Relaxed surfaces of LiBC (P63/mmc)

Miller indices refer to the conventional cell with roughly a = 2.7 Å, c = 7.0 Å. A slab's termination, or an adsorbate's site, needn't be the most stable one. Unless it was free, the lattice is the bulk crystal's, which may come from another functional.

A (0001) slab (8 B, 8 C and 8 Li atoms), relaxed in r2SCAN:
24
Lattice="2.7397 0 0 0 4.7453 0 0 0 28.064" pbc="T T F"
Li 0 4.697 7.397
C 1.37 0.797 8.733
B 0 1.611 8.732
C 0 3.168 8.835
B 1.37 3.934 8.816
Li 0 0 10.53
Li 1.37 2.375 10.517
B 1.37 0.791 12.281
C 0 1.582 12.28
B 0 3.164 12.281
C 1.37 3.955 12.284
Li 0 0 14.031
Li 1.37 2.372 14.033
C 1.37 0.791 15.784
B 0 1.582 15.783
C 0 3.163 15.78
B 1.37 3.954 15.783
Li 1.37 2.373 17.534
Li 0 4.743 17.547
B 0 3.184 19.248
C 1.37 3.949 19.229
B 1.37 0.762 19.332
C 0 1.576 19.331
Li 1.37 2.421 20.667

A (0001) slab (4 B, 4 C and 4 Li atoms), relaxed in r2SCAN with the first 6 atoms held:
12
Lattice="2.7397 0 0 -1.3698 2.3726 0 0 0 26.3135" pbc="T T F"
C 1.37 0.791 10.531
B 0 1.582 10.531
Li 0 0 12.281
B 1.37 0.791 14.032
C 0 1.582 14.032
Li 0 0 15.782
B 1.37 0.791 6.964
C 0 1.582 7.037
Li 0 0 8.709
C 1.37 0.791 17.597
B 0 1.582 17.58
Li 0 0 19.18
